Relaxed structures: Fd-3m ZnRh2O4(110) on F-43m InP(110)

1 cell of ZnRh2O4(110) on 2 of InP(110), with [1-10] along [001]; the film is strained by −2.1% and −2.1% in the plane and +2.4% along its normal. The learned potential PET-MAD placed the film on the substrate, for up to three pairs of terminations. DFT then relaxed up to 6 Å on each side of the interface, with the rest of the substrate held and the rest of the film rigid, and the same atoms of each slab alone.

The interface (22 In, 64 O, 22 P, 32 Rh and 16 Zn atoms), relaxed in r2SCAN+rVV10:
156
Lattice="0 5.886 0 -8.3241 0 0 0 0 60.48" pbc="T T F"
P -6.245 4.235 7.033
P -2.083 4.235 7.033
In -4.165 5.468 7.694
In -0.003 5.468 7.694
In -6.24 2.93 9.253
In -2.079 2.93 9.253
P -8.322 1.466 9.353
P -4.16 1.466 9.353
P -6.242 4.383 11.387
P -2.08 4.383 11.387
In -8.322 5.865 11.447
In -4.16 5.865 11.447
P -4.162 1.472 13.493
P 0 1.472 13.493
In -6.243 2.943 13.493
In -2.081 2.943 13.493
In -4.162 0 15.574
In 0 0 15.574
P -6.243 4.415 15.574
P -2.081 4.415 15.574
P -4.162 1.472 17.655
P 0 1.472 17.655
In -6.243 2.943 17.655
In -2.081 2.943 17.655
In -4.162 0 19.736
In 0 0 19.736
P -6.243 4.415 19.736
P -2.081 4.415 19.736
P -4.162 1.472 21.817
P 0 1.472 21.817
In -6.243 2.943 21.817
In -2.081 2.943 21.817
P -6.232 4.581 23.752
In -0.16 5.812 23.818
In -4.045 0.018 23.924
P -2.131 4.249 24.114
In -6.153 2.892 25.576
P -0.032 1.661 25.667
P -4.226 1.385 26.084
In -2.162 2.833 26.529
In -7.924 5.869 27.431
P -6.239 4.034 27.804
In -4.592 0.089 28.391
P -1.954 5.776 28.416
O -2.177 2.924 28.729
O -6.564 0.923 28.842
Rh -7.292 2.767 29.262
Rh -2.064 1.458 30.092
Rh -2.034 4.362 30.101
O -4.092 1.327 30.172
O -4.055 4.586 30.243
O -0.002 4.244 30.271
O -0.134 1.556 30.45
Zn -5.091 2.972 30.394
Zn -7.287 5.868 30.475
O -2.077 5.863 31.571
Rh -4.094 0.022 31.759
O -2.001 2.898 31.761
Rh -0.001 2.955 31.856
O -6.116 0.024 31.986
O -6.254 2.978 32.017
Zn -1.093 0.032 33.298
O -4.17 1.359 33.352
Rh -6.196 1.5 33.381
O -8.243 1.623 33.381
Zn -3.043 2.97 33.367
O -8.233 4.33 33.363
Rh -6.191 4.449 33.381
O -4.157 4.596 33.352
O -6.141 0.034 34.776
O -6.248 2.979 34.778
Rh -4.115 0.035 34.907
Rh -8.275 2.975 34.907
O -2.088 0.036 35.034
O -1.978 2.975 35.037
Zn -7.201 0.037 36.445
O -4.057 1.37 36.446
Rh -2.032 1.505 36.446
O -0.009 1.639 36.447
Zn -5.187 2.973 36.446
O -0.001 4.318 36.445
Rh -2.032 4.449 36.445
O -4.063 4.577 36.445
O -2.085 0.036 37.856
O -1.979 2.977 37.855
Rh -4.113 0.032 37.985
Rh -8.277 2.978 37.985
O -6.14 0.032 38.115
O -6.25 2.979 38.112
Zn -1.025 0.03 39.524
O -4.163 1.375 39.523
Rh -6.194 1.506 39.523
O -8.225 1.634 39.523
Zn -3.039 2.98 39.523
O -8.219 4.313 39.524
Rh -6.194 4.448 39.524
O -4.171 4.582 39.525
O -6.141 0.034 40.933
O -6.248 2.979 40.934
Rh -4.115 0.035 41.063
Rh -8.275 2.975 41.063
O -2.088 0.036 41.19
O -1.978 2.975 41.193
Zn -7.201 0.037 42.601
O -4.057 1.37 42.602
Rh -2.032 1.505 42.602
O -0.009 1.639 42.603
Zn -5.187 2.973 42.602
O -0.001 4.318 42.601
Rh -2.032 4.449 42.601
O -4.063 4.577 42.601
O -2.085 0.036 44.013
O -1.979 2.977 44.011
Rh -4.113 0.032 44.142
Rh -8.277 2.978 44.141
O -6.14 0.032 44.271
O -6.25 2.979 44.268
Zn -1.025 0.03 45.681
O -4.163 1.375 45.68
Rh -6.194 1.506 45.679
O -8.225 1.634 45.679
Zn -3.039 2.98 45.68
O -8.219 4.313 45.68
Rh -6.194 4.448 45.681
O -4.171 4.582 45.682
O -6.141 0.034 47.089
O -6.248 2.979 47.091
Rh -4.115 0.035 47.219
Rh -8.275 2.975 47.22
O -2.088 0.036 47.347
O -1.978 2.975 47.35
O -0.004 1.63 48.745
Zn -5.217 2.977 48.749
O -0.006 4.322 48.741
Rh -2.026 4.458 48.749
Zn -7.215 0.032 48.773
O -4.065 1.373 48.771
Rh -2.024 1.496 48.751
O -4.065 4.584 48.772
O -1.958 2.979 50.135
O -2.091 0.034 50.158
Rh -4.117 0.035 50.296
Rh -8.272 2.978 50.316
O -6.116 0.037 50.416
O -6.26 2.982 50.412
Zn -3.178 2.978 51.548
O -8.168 1.62 51.744
O -8.161 4.339 51.743
Zn -0.915 0.034 51.941
O -4.168 1.387 51.864
Rh -6.227 1.546 51.862
Rh -6.221 4.417 51.861
O -4.163 4.572 51.863
O -6.008 0.04 53.153
Rh -3.884 0.035 53.287
O -2.051 0.026 53.454

The strained slab of Fd-3m ZnRh2O4(110) alone (64 O, 32 Rh and 16 Zn atoms), relaxed in r2SCAN+rVV10:
112
Lattice="0 5.886 0 -8.3241 0 0 0 0 38.4" pbc="T T F"
O -6.22 3.01 6.802
Rh -8.047 3.01 6.981
O -1.844 3.01 7.093
Zn -5.116 3.01 8.343
Rh -2.097 1.536 8.418
O -0.026 1.661 8.408
O -0.026 4.356 8.409
Rh -2.097 4.482 8.418
O -4.031 1.425 8.527
O -4.031 4.594 8.527
Zn -7.382 0.066 8.7
O -1.944 3.009 9.847
Rh -4.142 0.067 9.93
O -2.143 0.066 9.855
Rh -8.274 3.008 9.965
O -6.158 0.066 10.118
O -6.259 3.009 10.101
Zn -1.076 0.065 11.506
O -4.177 1.41 11.514
Rh -6.202 1.546 11.511
O -8.241 1.664 11.495
Zn -3.068 3.009 11.498
O -8.241 4.351 11.496
Rh -6.202 4.473 11.511
O -4.178 4.609 11.513
O -6.153 0.066 12.914
O -6.259 3.01 12.915
Rh -4.127 0.066 13.044
Rh -8.287 3.006 13.044
O -2.1 0.067 13.171
O -1.99 3.006 13.174
Zn -7.212 0.069 14.582
O -4.069 1.402 14.583
Rh -2.044 1.536 14.583
O -0.02 1.671 14.584
Zn -5.199 3.005 14.583
O -0.013 4.349 14.582
Rh -2.044 4.481 14.582
O -4.075 4.608 14.582
O -2.097 0.067 15.993
O -1.991 3.009 15.992
Rh -4.125 0.063 16.122
Rh -8.289 3.009 16.122
O -6.262 3.01 16.249
O -6.152 0.063 16.252
Zn -1.037 0.062 17.661
O -4.175 1.406 17.66
Rh -6.206 1.538 17.66
O -8.237 1.665 17.66
Zn -3.05 3.012 17.66
O -8.231 4.345 17.661
Rh -6.206 4.479 17.661
O -4.182 4.614 17.662
O -6.153 0.066 19.07
O -6.259 3.01 19.072
Rh -4.127 0.066 19.2
Rh -8.287 3.006 19.201
O -2.1 0.067 19.327
O -1.99 3.006 19.33
Zn -7.212 0.069 20.738
O -4.069 1.402 20.739
Rh -2.044 1.536 20.74
O -0.02 1.671 20.741
Zn -5.199 3.005 20.739
O -0.013 4.349 20.738
Rh -2.044 4.481 20.738
O -4.075 4.608 20.738
O -2.097 0.067 22.15
O -1.991 3.009 22.148
Rh -4.125 0.063 22.279
Rh -8.289 3.009 22.278
O -6.152 0.063 22.409
O -6.262 3.01 22.405
Zn -1.037 0.062 23.818
O -4.175 1.406 23.817
Rh -6.206 1.538 23.816
O -8.237 1.665 23.816
Zn -3.05 3.012 23.817
O -8.231 4.345 23.817
Rh -6.206 4.479 23.818
O -4.182 4.614 23.819
O -6.153 0.066 25.226
O -6.259 3.01 25.228
Rh -4.127 0.066 25.356
Rh -8.287 3.006 25.357
O -2.1 0.067 25.484
O -1.99 3.006 25.487
Zn -7.226 0.063 26.91
O -4.077 1.404 26.908
Rh -2.036 1.527 26.888
O -0.016 1.661 26.882
Zn -5.229 3.009 26.886
O -0.017 4.353 26.878
Rh -2.038 4.49 26.886
O -4.077 4.615 26.909
O -2.103 0.066 28.295
O -1.97 3.01 28.272
Rh -4.129 0.067 28.433
Rh -8.283 3.01 28.453
O -6.272 3.013 28.549
O -6.127 0.069 28.554
Zn -3.19 3.009 29.685
O -8.18 1.651 29.881
O -8.173 4.371 29.88
O -4.18 1.418 30.001
Rh -6.238 1.578 29.999
Rh -6.232 4.448 29.998
O -4.175 4.604 30
Zn -0.926 0.065 30.078
O -6.02 0.071 31.29
Rh -3.895 0.067 31.424
O -2.063 0.057 31.591

The interface (22 In, 64 O, 22 P, 32 Rh and 16 Zn atoms), relaxed in r2SCAN+rVV10:
156
Lattice="0 5.886 0 -8.3241 0 0 0 0 60.48" pbc="T T F"
P -6.245 4.235 7.052
P -2.083 4.235 7.052
In -4.165 5.468 7.713
In -0.003 5.468 7.713
In -6.24 2.93 9.272
In -2.079 2.93 9.272
P -8.322 1.466 9.372
P -4.16 1.466 9.372
P -6.242 4.383 11.406
P -2.08 4.383 11.406
In -8.322 5.865 11.466
In -4.16 5.865 11.466
P -4.162 1.472 13.512
P 0 1.472 13.512
In -6.243 2.943 13.512
In -2.081 2.943 13.512
In -4.162 0 15.593
In 0 0 15.593
P -6.243 4.415 15.593
P -2.081 4.415 15.593
P -4.162 1.472 17.674
P 0 1.472 17.674
In -6.243 2.943 17.674
In -2.081 2.943 17.674
In -4.162 0 19.755
In 0 0 19.755
P -6.243 4.415 19.755
P -2.081 4.415 19.755
P -4.162 1.472 21.836
P 0 1.472 21.836
In -6.243 2.943 21.836
In -2.081 2.943 21.836
In -4.176 0 23.913
P -6.255 4.409 23.933
P -2.097 4.413 23.916
In -0.014 5.861 23.899
P -4.155 1.48 25.975
P -0.044 1.451 25.976
In -6.252 2.889 25.994
In -2.095 2.993 26.034
In -4.656 0.162 28.119
P -6.415 4.197 28.165
P -2.541 4.405 28.249
In -7.938 0.399 28.27
O -6.222 1.482 28.794
O -1.659 1.509 28.775
Zn -0.556 3.364 28.788
Rh -3.307 2.467 29.156
Rh -1.916 0.003 30.12
O -3.888 0.448 30.09
Rh -5.976 2.977 30.099
O -7.977 2.923 30.404
O -8.215 5.88 30.387
O -4.136 3.38 30.562
Zn -4.932 0.017 31.69
O -6.116 4.308 31.739
O -1.841 4.565 31.746
O -1.795 1.321 31.764
Rh -8.096 1.46 31.772
O -6.072 1.624 31.783
Rh -8.124 4.418 31.778
Zn -2.852 2.924 31.956
O -8.06 2.947 33.181
O -8.189 5.883 33.18
Rh -1.89 0.004 33.299
Rh -6.033 2.959 33.292
O -3.918 0.008 33.428
O -4.019 2.953 33.484
Zn -7.124 0.008 34.849
O -1.938 1.353 34.848
Rh -3.969 1.484 34.848
O -6 1.612 34.848
Zn -0.813 2.958 34.848
O -5.994 4.291 34.849
Rh -3.969 4.426 34.849
O -1.945 4.56 34.85
O -3.915 0.012 36.258
O -4.022 2.957 36.259
Rh -1.889 0.012 36.388
Rh -6.05 2.953 36.388
O -8.187 0.014 36.515
O -8.077 2.953 36.518
Zn -4.975 0.015 37.926
O -1.831 1.348 37.927
Rh -8.131 1.483 37.927
O -6.107 1.617 37.928
Zn -2.962 2.951 37.927
O -6.1 4.296 37.926
Rh -8.131 4.427 37.926
O -1.837 4.555 37.926
O -8.184 0.014 39.338
O -8.077 2.955 39.336
Rh -1.887 0.009 39.467
Rh -6.051 2.955 39.466
O -3.914 0.01 39.596
O -4.024 2.957 39.593
Zn -7.124 0.008 41.005
O -1.938 1.353 41.005
Rh -3.969 1.484 41.004
O -6 1.612 41.004
Zn -0.813 2.958 41.005
O -5.994 4.291 41.005
Rh -3.969 4.426 41.006
O -1.945 4.56 41.007
O -3.915 0.012 42.414
O -4.022 2.957 42.416
Rh -1.889 0.012 42.544
Rh -6.05 2.953 42.545
O -8.187 0.014 42.672
O -8.077 2.953 42.675
Zn -4.975 0.015 44.083
O -1.831 1.348 44.083
Rh -8.131 1.483 44.084
O -6.107 1.617 44.085
Zn -2.962 2.951 44.084
O -6.1 4.296 44.083
Rh -8.131 4.427 44.082
O -1.837 4.555 44.082
O -8.184 0.014 45.494
O -8.077 2.955 45.493
Rh -1.887 0.009 45.623
Rh -6.051 2.955 45.622
O -4.024 2.957 45.75
O -3.914 0.01 45.753
Zn -7.124 0.008 47.162
O -1.938 1.353 47.161
Rh -3.969 1.484 47.16
O -6 1.612 47.161
Zn -0.813 2.958 47.161
O -5.994 4.291 47.162
Rh -3.969 4.426 47.162
O -1.945 4.56 47.163
O -3.926 0.009 48.566
O -4.014 2.959 48.572
Rh -1.895 0.034 48.694
Rh -6.043 2.93 48.693
O -8.204 0.024 48.804
O -8.066 2.935 48.832
O -1.835 1.41 50.196
Rh -8.128 1.489 50.23
O -6.087 1.546 50.185
Rh -8.143 4.413 50.222
Zn -2.971 2.988 50.284
O -6.114 4.206 50.281
O -1.834 4.63 50.255
Zn -4.942 5.835 50.256
O -7.999 2.958 51.622
O -8.291 0.02 51.659
Rh -2.019 0.057 51.774
Rh -5.945 2.838 51.758
O -3.966 2.907 51.954
O -4.022 5.845 51.956
Zn -7.337 4.92 52.873
Rh -3.924 4.367 53.251
O -2.086 4.855 53.313
O -5.931 3.946 53.439

The strained slab of Fd-3m ZnRh2O4(110) alone (64 O, 32 Rh and 16 Zn atoms), relaxed in r2SCAN+rVV10:
112
Lattice="0 5.886 0 -8.3241 0 0 0 0 38.4" pbc="T T F"
O -1.943 1.18 6.864
Rh -4.059 1.433 6.921
O -6.173 1.685 6.864
Zn -8.22 1.433 7.049
O -4.094 2.896 8.173
O -4.022 5.856 8.173
Rh -6.066 2.953 8.364
Rh -2.051 5.798 8.365
O -8.105 2.881 8.483
O -0.011 5.871 8.483
Zn -5.045 0.008 9.834
Zn -3.071 2.858 9.833
O -1.925 1.222 9.858
Rh -8.22 1.433 9.903
O -6.192 1.643 9.857
O -6.179 4.314 9.937
Rh -8.22 4.376 9.884
O -1.937 4.437 9.937
O -8.15 2.926 11.307
O -8.29 5.825 11.308
Rh -6.13 2.93 11.426
Rh -1.986 5.822 11.427
O -4.099 2.901 11.543
O -4.017 5.852 11.543
O -2.027 1.303 12.958
Rh -4.058 1.434 12.958
O -6.088 1.562 12.958
Zn -0.902 2.908 12.958
O -6.082 4.241 12.959
Rh -4.058 4.376 12.959
O -2.034 4.51 12.96
Zn -7.213 5.844 12.959
O -4.111 2.907 14.37
O -4.004 5.848 14.368
Rh -6.138 2.903 14.498
Rh -1.978 5.849 14.498
O -8.165 2.903 14.628
O -8.275 5.85 14.625
O -1.92 1.298 16.037
Rh -8.22 1.433 16.038
O -6.196 1.567 16.039
Zn -3.051 2.901 16.037
O -6.189 4.246 16.037
Rh -8.22 4.377 16.036
O -1.926 4.505 16.036
Zn -5.064 5.851 16.037
O -8.166 2.905 17.446
O -8.273 5.85 17.448
Rh -6.14 2.906 17.576
Rh -1.976 5.846 17.577
O -4.113 2.907 17.703
O -4.003 5.846 17.706
O -2.027 1.303 19.115
Rh -4.058 1.434 19.114
O -6.088 1.562 19.114
Zn -0.902 2.908 19.115
O -6.082 4.241 19.115
Rh -4.058 4.376 19.116
O -2.034 4.51 19.117
Zn -7.213 5.844 19.116
O -4.111 2.907 20.526
O -4.004 5.848 20.524
Rh -6.138 2.903 20.655
Rh -1.978 5.849 20.654
O -8.165 2.903 20.785
O -8.275 5.85 20.782
O -1.92 1.298 22.194
Rh -8.22 1.433 22.194
O -6.196 1.567 22.195
Zn -3.051 2.901 22.194
O -6.189 4.246 22.193
Rh -8.22 4.377 22.192
O -1.926 4.505 22.192
Zn -5.064 5.851 22.193
O -8.166 2.905 23.603
O -8.273 5.85 23.604
Rh -6.14 2.906 23.733
Rh -1.976 5.846 23.733
O -4.113 2.907 23.86
O -4.003 5.846 23.863
O -2.027 1.303 25.271
Rh -4.058 1.434 25.271
O -6.088 1.562 25.271
Zn -0.902 2.908 25.271
O -6.082 4.241 25.272
Rh -4.058 4.376 25.272
O -2.034 4.51 25.273
Zn -7.213 5.844 25.272
O -4.103 2.91 26.682
O -4.015 5.845 26.676
Rh -6.132 2.88 26.803
Rh -1.984 5.87 26.804
O -8.154 2.885 26.942
O -8.293 5.86 26.915
Rh -8.216 1.439 28.341
O -1.924 1.36 28.306
O -6.175 1.496 28.296
Rh -8.232 4.364 28.333
Zn -3.06 2.938 28.395
O -6.203 4.156 28.391
O -1.923 4.58 28.365
Zn -5.031 5.785 28.366
O -8.088 2.908 29.732
O -0.055 5.856 29.769
Rh -2.107 0.007 29.884
Rh -6.034 2.788 29.868
O -4.055 2.857 30.064
O -4.111 5.795 30.066
Zn -7.426 4.87 30.983
Rh -4.013 4.317 31.361
O -2.175 4.805 31.423
O -6.02 3.896 31.549

The interface (22 In, 64 O, 22 P, 32 Rh and 16 Zn atoms), relaxed in r2SCAN+rVV10:
156
Lattice="0 5.886 0 -8.3241 0 0 0 0 60.48" pbc="T T F"
P -6.245 4.235 6.978
P -2.083 4.235 6.978
In -4.165 5.468 7.639
In -0.003 5.468 7.639
In -6.24 2.93 9.198
In -2.079 2.93 9.198
P -8.322 1.466 9.298
P -4.16 1.466 9.298
P -6.242 4.383 11.332
P -2.08 4.383 11.332
In -8.322 5.865 11.392
In -4.16 5.865 11.392
P -4.162 1.472 13.438
P 0 1.472 13.438
In -6.243 2.943 13.438
In -2.081 2.943 13.438
In -4.162 0 15.519
In 0 0 15.519
P -6.243 4.415 15.519
P -2.081 4.415 15.519
P -4.162 1.472 17.6
P 0 1.472 17.6
In -6.243 2.943 17.6
In -2.081 2.943 17.6
In -4.162 0 19.681
In 0 0 19.681
P -6.243 4.415 19.681
P -2.081 4.415 19.681
P -4.162 1.472 21.762
P 0 1.472 21.762
In -6.243 2.943 21.762
In -2.081 2.943 21.762
P -2.081 4.482 23.783
In -8.239 5.83 23.771
P -6.218 4.324 23.926
In -4.221 5.877 23.875
In -2.138 2.779 25.64
P -8.271 1.561 25.727
P -4.217 1.449 26.007
In -6.233 3.073 26.225
In -0.071 5.775 27.556
P -2.426 4.292 27.681
P -4.705 4.633 28.354
In -3.593 1.009 28.561
Rh -6.724 4.107 28.612
O -1.426 0.897 29.031
O -1.58 3.859 29.034
O -3.416 2.193 30.407
Rh -1.372 2.366 30.397
O -7.677 2.537 30.4
O -7.628 5.148 30.412
Rh -1.362 5.308 30.449
Zn -4.457 3.842 30.552
O -3.316 5.442 30.602
Zn -6.829 0.923 30.833
O -1.333 0.917 31.834
O -1.281 3.833 31.843
Rh -7.582 3.838 31.948
Rh -3.39 0.923 31.993
O -5.42 0.923 32.14
O -5.556 3.857 32.138
Zn -0.322 0.914 33.55
Rh -5.486 2.398 33.546
O -7.524 2.519 33.531
Zn -2.317 3.872 33.525
O -7.517 5.194 33.515
Rh -5.481 5.332 33.54
O -3.444 5.48 33.543
O -3.457 2.287 33.552
O -5.431 0.925 34.942
O -5.538 3.87 34.944
Rh -3.405 0.925 35.072
Rh -7.565 3.865 35.073
O -1.378 0.927 35.199
O -1.268 3.866 35.202
Zn -6.491 0.928 36.611
O -3.347 2.261 36.611
Rh -1.323 2.396 36.612
O -7.623 2.53 36.613
Zn -4.478 3.864 36.611
O -7.616 5.209 36.611
Rh -1.322 5.34 36.61
O -3.353 5.468 36.61
O -1.376 0.927 38.022
O -1.269 3.868 38.02
Rh -3.403 0.922 38.151
Rh -7.567 3.869 38.15
O -5.43 0.923 38.281
O -5.54 3.87 38.278
Zn -0.315 0.921 39.69
O -3.454 2.266 39.689
Rh -5.484 2.397 39.688
O -7.515 2.525 39.688
Zn -2.329 3.871 39.689
O -7.509 5.204 39.689
Rh -5.484 5.339 39.69
O -3.461 5.473 39.691
O -5.431 0.925 41.099
O -5.538 3.87 41.1
Rh -3.405 0.925 41.229
Rh -7.565 3.865 41.229
O -1.378 0.927 41.356
O -1.268 3.866 41.359
Zn -6.491 0.928 42.767
O -3.347 2.261 42.767
Rh -1.323 2.396 42.768
O -7.623 2.53 42.769
Zn -4.478 3.864 42.768
O -7.616 5.209 42.767
Rh -1.322 5.34 42.767
O -3.353 5.468 42.767
O -1.376 0.927 44.178
O -1.269 3.868 44.177
Rh -3.403 0.922 44.307
Rh -7.567 3.869 44.307
O -5.43 0.923 44.437
O -5.54 3.87 44.434
Zn -0.315 0.921 45.846
O -3.454 2.266 45.845
Rh -5.484 2.397 45.845
O -7.515 2.525 45.845
Zn -2.329 3.871 45.845
O -7.509 5.204 45.846
Rh -5.484 5.339 45.846
O -3.461 5.473 45.847
O -5.431 0.925 47.255
O -5.538 3.87 47.256
Rh -3.405 0.925 47.385
Rh -7.565 3.865 47.385
O -1.378 0.927 47.512
O -1.268 3.866 47.515
Zn -6.443 0.923 48.941
O -3.363 2.261 48.942
Rh -1.32 2.394 48.903
O -7.614 2.512 48.916
Zn -4.528 3.867 48.94
O -7.616 5.221 48.912
Rh -1.322 5.342 48.902
O -3.364 5.476 48.941
O -1.379 0.925 50.3
O -1.244 3.87 50.298
Rh -3.412 0.925 50.487
Rh -7.539 3.869 50.482
O -5.436 0.926 50.625
O -5.529 3.868 50.628
Zn -8.213 0.928 51.518
Zn -2.517 3.869 51.679
O -3.398 2.248 52.048
O -7.47 2.549 51.972
O -7.471 5.192 51.97
Rh -5.487 2.421 52.115
Rh -5.487 5.316 52.117
O -3.398 5.492 52.052
O -5.327 3.868 53.334
O -5.31 0.928 53.443
Rh -3.374 0.925 53.601

The strained slab of Fd-3m ZnRh2O4(110) alone (64 O, 32 Rh and 16 Zn atoms), relaxed in r2SCAN+rVV10:
112
Lattice="0 5.886 0 -8.3241 0 0 0 0 38.4" pbc="T T F"
Rh -7.641 3.879 6.71
O -1.208 3.878 6.995
O -1.069 0.935 7.125
Rh -1.307 2.393 8.322
Rh -1.307 5.364 8.323
O -7.548 2.569 8.383
O -7.549 5.187 8.384
O -3.273 2.273 8.473
O -3.273 5.484 8.473
Zn -6.718 0.935 8.765
Zn -4.066 3.879 8.919
O -1.327 0.935 9.794
O -1.259 3.878 9.814
Rh -3.357 0.936 9.928
Rh -7.56 3.877 9.937
O -5.387 0.935 10.119
O -5.532 3.878 10.129
Zn -0.332 0.934 11.493
O -3.434 2.285 11.506
Rh -5.466 2.407 11.523
O -7.508 2.538 11.495
Zn -2.272 3.878 11.493
O -7.509 5.215 11.496
Rh -5.467 5.349 11.523
O -3.434 5.472 11.505
O -5.414 0.935 12.914
O -5.52 3.88 12.916
Rh -3.388 0.935 13.044
Rh -7.548 3.875 13.045
O -1.361 0.937 13.171
O -1.251 3.876 13.174
Zn -6.473 0.938 14.583
O -3.33 2.271 14.583
Rh -1.305 2.406 14.584
O -7.606 2.54 14.585
Zn -4.46 3.874 14.584
O -7.598 5.218 14.583
Rh -1.305 5.35 14.582
O -3.336 5.477 14.582
O -1.358 0.937 15.994
O -1.252 3.878 15.992
Rh -3.386 0.932 16.123
Rh -7.55 3.878 16.122
O -5.523 3.88 16.25
O -5.413 0.933 16.253
Zn -0.298 0.931 17.662
O -3.436 2.275 17.661
Rh -5.467 2.407 17.66
O -7.498 2.534 17.66
Zn -2.312 3.881 17.661
O -7.492 5.214 17.661
Rh -5.467 5.349 17.662
O -3.444 5.483 17.663
O -5.414 0.935 19.071
O -5.52 3.88 19.072
Rh -3.388 0.935 19.201
Rh -7.548 3.875 19.201
O -1.361 0.937 19.328
O -1.251 3.876 19.331
Zn -6.473 0.938 20.739
O -3.33 2.271 20.74
Rh -1.305 2.406 20.74
O -7.606 2.54 20.741
Zn -4.46 3.874 20.74
O -7.598 5.218 20.739
Rh -1.305 5.35 20.738
O -3.336 5.477 20.739
O -1.252 3.878 22.149
O -1.358 0.937 22.15
Rh -3.386 0.932 22.279
Rh -7.55 3.878 22.279
O -5.413 0.933 22.409
O -5.523 3.88 22.406
Zn -0.298 0.931 23.818
O -3.436 2.275 23.817
Rh -5.467 2.407 23.817
O -7.498 2.534 23.817
Zn -2.312 3.881 23.817
O -7.492 5.214 23.818
Rh -5.467 5.349 23.818
O -3.444 5.483 23.819
O -5.414 0.935 25.227
O -5.52 3.88 25.228
Rh -3.388 0.935 25.357
Rh -7.548 3.875 25.357
O -1.361 0.937 25.484
O -1.251 3.876 25.487
Zn -6.426 0.932 26.913
O -3.346 2.271 26.914
Rh -1.303 2.404 26.875
O -7.597 2.522 26.888
Zn -4.511 3.877 26.912
O -7.599 5.23 26.884
Rh -1.304 5.352 26.874
O -3.346 5.485 26.913
O -1.362 0.935 28.272
O -1.226 3.879 28.27
Rh -3.395 0.934 28.459
Rh -7.522 3.879 28.454
O -5.418 0.935 28.598
O -5.512 3.878 28.6
Zn -8.196 0.938 29.49
Zn -2.5 3.879 29.651
O -7.453 2.558 29.945
O -7.454 5.202 29.942
O -3.38 2.258 30.02
O -3.38 5.501 30.024
Rh -5.47 2.43 30.087
Rh -5.47 5.325 30.089
O -5.309 3.878 31.306
O -5.292 0.937 31.415
Rh -3.356 0.935 31.573
